Relaxed structures: amorphous Y83Si17 oxynitride with 43% N

A learned potential made each cell by melting and quenching, and DFT then relaxed it at 0 K.

A cell of the glass, with its volume free (N24O32Si7Y36), relaxed in r2SCAN+rVV10:
99
Lattice="11.3269 0 0 0 11.3269 0 0 0 11.3269" pbc="T T T"
Y 7.005 8.737 0.082
Y 9.244 0.501 0.297
N 3.294 1.161 0.291
Y 5.785 2.087 0.345
N 4.65 8.167 0.342
O 9.351 9.647 0.278
Y 8.479 5.137 1.097
Si 10.822 3.171 1.204
Y 4.466 10.424 1.21
N 1.164 3.635 1.439
Y 10.998 8.616 1.411
N 1.88 9.726 1.357
N 10.923 1.392 1.466
N 6.909 3.619 1.588
Y 1.683 0.634 1.653
O 9.592 6.98 1.883
N 4.684 5.413 2.044
O 5.602 0.775 2.067
N 6.778 9.179 2.198
Y 2.526 5.329 2.283
O 8.441 0.715 2.437
O 1.031 6.95 2.517
N 9.979 3.894 2.604
Si 6.069 4.688 2.631
Y 5.148 7.611 2.833
N 7.172 5.934 3.148
Y 8.109 2.735 3.434
Y 8.166 7.934 3.353
O 4.234 9.754 3.399
Y 6.84 10.996 3.434
Y 10.66 5.915 3.507
Y 2.065 8.813 3.511
Y 10.234 0.107 3.596
Y 0.554 2.939 3.807
N 11.148 9.355 3.794
O 1.402 0.786 3.988
O 5.91 3.82 4.051
O 2.516 3.954 4.109
N 3.346 7.029 4.376
N 8.745 10.023 4.935
O 6.834 1.374 4.981
N 10.156 1.806 4.985
N 9.686 7.289 4.956
Y 4.259 2.851 5.119
N 6.031 7.933 5.099
Si 10.164 8.954 5.178
Y 6.919 5.487 5.422
O 2.226 9.98 5.435
Si 1.946 0.29 5.506
O 3.527 0.821 5.546
N 11.178 4.453 5.556
Y 4.532 10.054 5.614
Si 4.519 7.249 5.675
N 8.299 3.6 5.79
Y 2.275 5.496 5.797
Si 9.984 3.215 5.962
O 4.801 5.688 6.236
Si 7.238 2.299 6.281
Y 7.634 8.738 6.601
O 5.808 2.952 6.749
O 3.099 3.772 6.794
N 1.043 0.579 6.882
Y 10.328 6.382 6.925
N 3.858 8.275 6.873
Y 10.133 0.285 7.019
O 7.979 6.579 6.982
N 10.47 9.094 6.964
O 1.134 6.802 7.112
Y 1.675 8.868 7.321
O 5.988 10.19 7.265
O 7.918 1.413 7.48
O 10.33 2.747 7.554
Y 1.398 2.745 7.704
Y 4.914 4.242 8.291
Y 4.943 8.627 8.827
O 3.066 2.157 8.93
O 7.166 4.204 8.896
Y 7.144 11.14 8.944
O 5.286 6.408 9.011
Y 7.613 6.335 9.084
O 9.876 6.358 9.123
N 7.651 8.769 9.068
Y 8.791 2.937 9.247
O 2.732 9.368 9.244
O 9.604 11.232 9.21
O 1.168 4.104 9.351
Y 9.891 8.964 9.405
Y 3.427 0.207 9.643
N 5.432 10.721 10.299
O 7.633 1.514 10.507
O 4.704 3.794 10.491
Y 0.155 5.547 10.469
O 0.218 7.878 10.716
Y 2.607 3.285 10.838
N 9.973 3.777 11.128
Y 2.422 8.162 11.113
Y 4.948 5.93 11.208
O 2.534 5.871 11.282
O 7.194 6.534 11.268

A cell of the glass, with its volume free (N24O32Si7Y36), relaxed in r2SCAN+rVV10:
99
Lattice="11.3207 0 0 0 11.3207 0 0 0 11.3207" pbc="T T T"
Y 6.952 1.521 0.072
N 4.616 0.23 0.34
N 8.423 3.411 0.295
Y 9.837 5.401 0.391
Y 4.942 4.494 0.501
Y 7.576 9.537 0.509
O 1.72 0.961 0.643
Y 1.984 6.676 0.595
O 8.533 7.276 0.573
Si 9.775 2.461 0.786
N 9.18 0.789 0.97
Y 1.393 3.033 1.042
Y 10.577 8.416 1.048
Y 2.655 10.369 0.999
Si 4.894 8.028 1.34
O 5.993 2.791 1.695
N 5.316 6.399 1.709
N 0.065 6.34 1.79
N 3.312 8.282 1.98
O 11.169 10.514 2.122
Y 4.383 1.433 2.2
N 10.515 3.074 2.255
O 6.019 8.843 2.35
Si 9.56 11.041 2.283
N 8.742 9.559 2.398
O 3.275 3.446 2.479
Y 7.528 7.15 2.653
Y 7.901 3 2.781
O 8.121 5.1 3.029
N 2.843 11.153 3.307
O 5.861 0.456 3.463
O 9.242 0.612 3.642
Y 4.048 6.529 3.66
Y 0.158 5.507 3.849
Y 4.675 9.853 3.803
Y 0.847 9.595 4.046
Si 3.041 3.528 4.113
Y 10.951 1.881 4.283
N 1.866 2.406 4.521
O 2.517 5.07 4.484
Si 2.366 0.702 4.721
N 0.667 7.458 4.687
Y 8.115 10.092 4.65
O 4.484 3.212 4.816
O 7.57 2.788 4.944
N 7.894 7.695 4.915
O 5.637 5.845 5.058
O 10.218 9.649 5.103
Y 7.842 5.146 5.219
N 3.89 8.234 5.189
N 0.875 0.145 5.379
Y 5.6 1.276 5.455
N 9.983 5.402 5.631
Y 10.026 7.635 5.851
N 5.978 10.134 5.879
N 3.477 0.701 6.043
Y 6.025 7.804 6.158
O 10.643 2.593 6.273
Y 2.195 7.111 6.254
Y 4.966 4.431 6.733
O 8.698 11.28 6.777
Y 8.479 2.156 6.852
Y 3.643 10.027 6.915
Y 1.584 2.08 7.023
Y 10.848 10.622 7.038
O 7.164 4.302 7.276
O 1.683 9.048 7.262
O 6.347 1.439 7.543
O 4.11 6.263 7.556
Y 10.499 4.821 7.673
N 3.446 3.202 7.902
O 0.95 6.161 7.869
O 10.247 8.552 7.926
Y 6.914 10.542 7.973
O 6.909 8.178 8.294
O 0.672 3.471 8.629
N 0.098 0.804 8.712
O 9.414 2.904 8.721
Y 4.586 1.598 8.916
N 4.515 10.426 8.911
Y 2.482 4.917 9.048
Si 10.912 2.346 9.242
Y 0.95 8.16 9.165
O 9.16 5.637 9.332
Y 4.966 7.396 9.379
Y 7.466 4.247 9.494
Y 8.916 7.78 9.452
O 2.774 7.161 9.892
O 5.84 5.604 10.099
O 5.813 2.864 10.157
N 6.865 10.933 10.226
Si 5.217 10.425 10.489
O 11.056 7.023 10.563
O 9.568 9.544 10.715
Y 11.171 0.04 10.937
N 10.989 2.506 10.917
O 1.072 9.425 11.114
N 5.297 8.793 11.166
N 2.677 4.606 11.289

A cell of the glass, with its volume free (N24O31Si8Y34), relaxed in r2SCAN+rVV10:
97
Lattice="11.2036 0 0 0 11.2036 0 0 0 11.2036" pbc="T T T"
Y 10.485 7.132 0.351
O 6.836 9.388 0.385
O 3.853 10.15 0.475
Y 10.944 10.921 0.611
Si 8.415 1.303 0.777
Y 5.713 3.96 0.842
O 3.397 7.264 0.838
Y 5.622 7.642 0.797
N 7.044 5.83 1
N 4.604 1.75 1.149
O 0.894 5.852 1.115
Y 10.801 3.801 1.183
O 1.566 0.595 1.583
N 9.801 1.85 1.618
O 3.619 4.485 1.728
N 7.256 0.796 1.965
O 9.396 7.832 2.185
Y 7.92 9.799 2.252
Si 5.749 1.458 2.405
Y 3.223 10.225 2.653
O 10.202 10.367 2.661
Y 3.003 2.61 2.779
Y 2.292 6.408 2.773
O 6.172 3.026 2.932
O 0.887 3.12 2.898
Y 8.169 6.111 2.91
N 5.59 8.967 2.952
N 9.685 4.431 3.149
Y 0.218 0.868 3.549
Y 8.413 2.528 3.488
N 5.051 0.522 3.606
N 1.939 8.507 3.693
Y 10.846 8.589 3.843
O 2.294 0.559 4.044
Si 11.088 3.917 4.033
Si 5.669 10.211 4.167
O 3.687 5.786 4.319
O 0.868 5.169 4.441
N 6.645 6.164 4.511
O 7.282 10.239 4.627
O 3.475 3.103 4.782
Y 4.814 7.558 4.753
Y 5.523 4.265 4.893
N 10.624 2.61 5.074
O 11.129 10.542 5.315
N 7.393 2.995 5.432
N 4.455 9.87 5.384
Y 3.825 1.055 5.547
N 9.621 7.858 5.586
Y 2.165 9.436 5.934
Y 2.535 4.927 5.961
Y 9.022 10.02 6.165
Y 7.61 6.979 6.295
Si 7.111 1.848 6.602
O 8.432 0.88 6.741
O 5.705 1.063 6.734
Y 9.201 3.664 6.69
O 2.884 7.156 6.717
O 5.595 7.681 6.811
N 2.301 0.289 7.014
Y 0.126 0.932 7.017
N 4.553 4.518 7.024
Y 5.682 9.855 7.42
O 7.773 8.913 7.522
O 8.675 5.579 7.677
Y 10.233 7.302 7.717
N 0.798 5.743 7.786
O 7.282 2.714 8.048
Si 1.828 7.078 7.987
N 1.045 8.584 8.036
N 10.347 2.536 8.259
N 10.152 10.409 8.338
Y 4.76 6.371 8.357
Si 2.922 0.022 8.576
Y 5.098 3.016 8.569
O 3.772 9.74 8.63
Y 8.643 1.184 9.083
Si 0.326 9.77 9.128
O 6.748 10.948 9.086
Y 0.121 4.151 9.23
N 3.961 1.171 9.299
O 2.782 6.855 9.343
N 1.529 10.994 9.64
O 6.301 7.357 9.725
Y 8.092 9.274 9.733
O 9.213 7.377 9.77
Y 7.8 5.692 10.026
N 4.89 4.656 10.085
Y 2.626 8.845 10.492
O 9.916 4.953 10.702
N 0.26 8.953 10.718
O 1.469 3.393 10.817
Y 5.615 0.065 10.937
Y 2.618 1.448 11.022
O 7.578 2.362 10.975
N 8.878 11.154 11.043
Y 2.858 5.247 11.052

A cell of the glass, with its volume free (N24O32Si7Y36), relaxed in r2SCAN+rVV10:
99
Lattice="11.2777 0 0 0 11.2777 0 0 0 11.2777" pbc="T T T"
Y 8.766 7.462 0.154
N 10.937 5.318 0.306
Y 2.223 6.485 0.305
Y 10.845 0.603 0.426
Y 3.773 2.095 0.427
N 3.006 4.244 0.369
N 4.384 7.047 0.373
Y 2.662 10.12 0.422
Si 7.329 1.948 0.737
Y 5.603 5.182 0.69
Si 11.099 9.149 0.654
Y 0.788 3.458 0.798
O 5.874 2.566 1.119
O 7.723 5.785 1.214
O 8.442 3.017 1.254
N 7.803 0.496 1.429
N 10.195 8.139 1.671
Y 5.36 8.548 1.719
N 0.587 10.277 1.821
O 11.16 1.8 2.231
O 3.558 9.554 2.335
Y 11.045 6.262 2.51
O 2.058 6.652 2.502
O 3.245 2.217 2.651
O 0.823 4.269 2.842
O 7.165 9.515 2.805
O 5.214 4.7 2.946
Si 7.315 11.127 2.898
Y 2.981 4.674 3.013
Y 9.22 2.161 3.207
Y 1.611 0.725 3.302
O 5.956 0.419 3.547
Y 10.249 9.492 3.515
Y 5.452 2.58 3.551
Y 7.445 5.618 3.579
N 5.897 7.438 3.807
Y 2.397 8.416 3.824
O 8.602 0.059 3.919
O 7.477 3.32 4.042
O 9.736 5.365 4.07
O 8.58 7.928 4.091
Si 7.071 8.565 4.249
O 0.247 7.95 4.334
O 11.192 0.064 4.806
O 2.547 10.509 4.841
Y 0.228 4.195 4.959
O 2.438 4.596 5.146
N 9.979 2.523 5.266
O 1.295 2.106 5.382
Y 4.711 11 5.426
O 4.641 1.93 5.477
N 6.833 9.551 5.622
O 3.246 7.633 5.653
Si 11.106 1.428 5.805
Y 9.766 7.064 5.774
Y 5.333 6.744 6.019
N 7.487 5.798 6.055
Y 8.307 3.685 6.162
Y 8.582 11.06 6.254
O 9.992 9.307 6.36
Y 3.089 2.944 6.516
Y 1.119 10.345 6.585
N 11.256 5.665 6.661
Y 2.168 6.189 6.817
O 7.599 1.807 7.157
O 4.176 4.985 7.163
N 10.856 0.815 7.387
Si 6.505 9.445 7.407
O 2.414 0.659 7.546
N 5.19 10.521 7.495
N 6.067 7.845 7.884
O 0.808 8.775 8.123
O 1.784 3.775 8.271
N 7.871 10.156 8.296
Y 7.462 6.063 8.385
N 8.773 3.992 8.525
Y 9.246 1.779 8.747
Y 9.868 9.055 8.683
Y 6.329 2.876 8.773
Y 10.892 5.225 8.756
Y 3.994 0.074 9.001
Y 1.204 1.814 9.023
N 2.304 6.666 9.161
N 9.358 6.94 9.233
O 4.242 2.374 9.261
Y 3.652 4.701 9.33
Si 1.737 8.268 9.373
O 2.989 9.349 9.425
N 6.009 4.82 9.767
Y 4.943 8.233 9.816
N 10.657 2.478 10.337
O 7.451 1.723 10.365
Y 7.267 10.529 10.608
N 9.911 9.937 10.842
Y 9.061 4.311 10.947
N 4.967 10.528 10.948
N 1.917 0.957 11.05
N 1.097 8.48 10.961
O 6.871 8.471 11.145

A cell of the glass, with its volume free (N24O32Si7Y36), relaxed in r2SCAN+rVV10:
99
Lattice="11.2906 0 0 0 11.2906 0 0 0 11.2906" pbc="T T T"
Y 0.447 0.677 0.078
Y 1.615 3.755 0.127
Y 5.078 4.108 0.229
O 9.365 0.133 0.282
O 0.936 7.39 0.326
N 4.48 10.862 0.338
O 10.824 2.676 0.429
N 6.02 2.045 0.698
Y 3.015 6.946 0.977
O 9.798 8.114 1.216
O 7.075 8.541 1.151
O 2.143 1.808 1.342
O 5.333 6.11 1.279
O 9.191 5.347 1.489
O 0.524 10.74 1.775
Y 2.836 11.085 2.113
N 1.242 4.532 2.221
N 2.769 8.815 2.263
Y 10.428 3.803 2.355
Y 0.366 8.678 2.359
Y 9.774 0.264 2.589
O 4.598 3.999 2.595
Y 6.096 9.851 2.643
Y 8.673 7.048 2.844
Si 5.072 5.603 2.859
Y 6.29 1.942 2.995
N 7.635 0.144 3.119
O 4.781 0.455 3.104
Y 2.499 2.813 3.357
N 3.744 6.502 3.46
O 10.885 1.948 3.633
O 10.778 7.082 3.7
N 6.511 5.748 3.77
Si 3.303 8.228 3.791
Y 1.409 5.919 4.024
O 7.45 8.577 3.986
O 2.319 0.588 4.084
N 10.375 9.995 4.076
N 9.262 4.766 4.594
N 4.51 9.136 4.624
Si 7.523 4.715 4.72
N 1.903 8.097 4.828
N 6.825 3.194 4.867
Y 0.521 0.126 5.114
Y 8.216 10.293 5.141
Y 4.297 0.267 5.301
Y 6.055 7.534 5.377
N 3.757 2.6 5.548
N 1.359 4.257 5.453
Y 10.72 2.941 5.641
Y 11.035 8.322 5.623
Y 5.018 4.403 6.012
O 6.483 0.331 6.136
O 9.644 0.937 6.115
Si 9.209 5.327 6.31
Si 2.32 3.14 6.398
N 7.473 5.646 6.362
Y 7.704 2.043 6.644
N 1.209 1.845 6.71
Y 3.072 8.536 6.693
O 9.464 9.423 6.744
O 4.53 6.64 6.825
O 6.903 8.856 6.833
N 10.173 6.603 6.854
O 0.869 10.103 7.008
N 9.489 3.905 7.334
N 3.951 10.983 7.524
O 6.105 3.286 7.704
Y 0.699 5.435 7.71
N 3.024 4.007 7.768
Y 8.559 7.94 8.012
Y 10.025 11.005 8.045
N 1.904 7.236 8.109
Y 6.182 10.498 8.106
Y 1.905 0.232 8.219
Y 4.397 2.158 8.248
O 8.14 0.626 8.555
Y 7.47 4.808 8.7
Y 3.663 5.954 8.829
O 0.012 1.064 9.266
Y 10.315 3.081 9.366
O 10.155 9.05 9.454
O 5.754 0.875 9.639
O 7.156 9.107 9.6
Y 1.005 8.433 9.714
N 0.188 4.847 9.841
O 5.691 5.431 9.81
O 8.322 6.597 9.86
O 8.277 3.369 10.072
N 2.038 10.388 10.297
O 3.804 2.261 10.447
N 3.969 8.168 10.474
Y 7.752 1.418 10.637
Si 3.556 9.781 10.713
Y 6.2 7.445 10.8
O 3.218 5.124 10.962
Si 4.909 1.131 11.07
Y 10.182 6.248 11.128
Y 8.722 9.386 11.165

A cell of the glass, with its volume free (N25O34Si8Y37), relaxed in r2SCAN+rVV10:
104
Lattice="11.3656 0 0 0 11.3656 0 0 0 11.3656" pbc="T T T"
Y 7.854 8.305 0.021
O 3.566 5.058 0.07
O 4.222 0.455 0.202
Y 9.389 5.096 0.299
Y 4.377 9.339 0.261
Y 1.061 11.277 0.286
O 10.268 2.892 0.378
Y 3.694 2.882 0.629
N 6.037 3.304 0.646
Y 5.413 6.007 0.846
O 7.701 10.573 0.797
Y 6.273 0.884 1.073
O 9.45 7.451 1.085
O 10.437 11.21 1.089
Y 1.792 5.884 1.217
N 2.517 9.843 1.218
O 5.993 8.158 1.546
N 11.191 5.076 1.856
O 3.319 7.378 1.981
Y 0.488 2.795 2.056
N 0.679 7.908 2.051
O 2.394 3.892 2.342
Si 2.156 8.633 2.362
O 8.679 4.841 2.546
O 4.509 1.904 2.651
Y 6.852 3.694 2.69
N 5.552 10.576 2.737
Y 8.886 11.016 2.731
Y 3.412 11.337 2.698
O 1.351 0.864 2.826
N 7.734 1.612 2.902
O 5.076 5.235 2.911
Si 6.318 9.068 2.92
Y 10.02 7.926 3.061
Si 10.19 4.95 3.197
N 7.967 8.952 3.299
O 10.641 3.493 3.958
Y 3.807 3.564 4.017
Y 4.122 6.851 4.004
N 2.565 9.16 3.956
Y 6.047 0.845 4.38
O 5.646 8.387 4.353
N 10.242 6.114 4.498
O 5.921 3.019 4.59
N 10.485 9.845 4.723
Y 1.056 0.074 4.849
Y 8.928 2.354 4.984
O 3.555 0.362 5.091
N 8.098 0.021 5.199
N 2.176 6.203 5.188
O 8.068 4.623 5.494
Y 0.817 8.171 5.46
Y 7.665 8.956 5.518
Y 0.858 4.376 5.57
N 2.501 2.754 5.773
O 4.516 5.232 5.781
Y 3.816 9.621 5.796
Si 9.69 10.993 5.837
Si 9.319 5.629 5.905
N 10.69 1.073 5.983
Si 3.47 1.469 6.449
Y 6.122 3.785 6.565
Si 3.199 5.973 6.569
O 8.642 6.995 6.659
N 1.754 9.823 6.679
O 5.981 9.829 6.796
N 5.155 1.548 6.925
O 7.949 2.413 7.049
N 10.381 4.744 6.959
N 3.816 7.414 7.351
N 9.327 10.441 7.428
Y 7.173 0.374 7.509
O 0.254 7.711 7.593
N 2.39 5.04 7.779
N 2.58 0.936 7.854
Y 0.417 11.272 8.028
Y 9.752 2.9 8.17
Y 9.619 8.47 8.358
Y 5.468 8.447 8.478
Y 2.193 2.956 8.628
O 5.941 4.952 8.553
Y 2.128 8.618 8.619
Y 0.288 5.827 8.715
Y 7.953 5.928 8.96
O 7.481 8.088 9.077
Y 4.413 0.636 9.29
Y 3.92 5.646 9.385
O 4.047 9.809 9.414
N 10.784 1.283 9.536
O 0.21 3.767 9.527
O 4.096 2.919 9.68
O 8.548 3.916 9.655
N 6.829 0.845 9.766
O 0.824 9.92 9.834
Y 6.5 3.117 9.919
N 9.954 6.6 9.883
O 1.595 6.949 10.289
O 9.51 9.403 10.348
O 4.858 7.416 10.437
Y 9.062 0.089 10.63
Si 11.354 2.494 10.589
O 7.341 6.049 11.169
Y 11.184 8.153 11.212
N 1.497 2.17 11.311
